Relaxed crystal structures

BeSiN2 (P212121), relaxed in r2SCAN:
{"group": "P2_12_12_1", "cell": {"a": 5.717, "b": 4.964, "c": 4.876}, "sites": [["Si", "4a", 0.1308, 0.0855, 0.1686], ["Be", "4a", 0.8649, 0.9116, 0.825], ["N", "4a", 0.1302, 0.4071, 0.3007], ["N", "4a", 0.8627, 0.5905, 0.6913]]}

BeSiN2 (I-42d), relaxed in r2SCAN:
{"group": "I-42d", "cell": {"a": 6.952, "c": 5.714}, "sites": [["Si", "8d", 0.0781, 0.25, 0.125], ["Be", "8d", 0.4271, 0.25, 0.125], ["N", "16e", 0.2453, 0.062, 0.1252]]}

BeSiN2 (Pca21), relaxed in r2SCAN:
{"group": "Pca2_1", "cell": {"a": 4.884, "b": 4.971, "c": 5.688}, "sites": [["Si", "4a", 0.1693, 0.8326, 0.131], ["Be", "4a", 0.8239, 0.664, 0.8648], ["N", "4a", 0.3106, 0.1524, 0.1326], ["N", "4a", 0.6998, 0.3432, 0.8669]]}
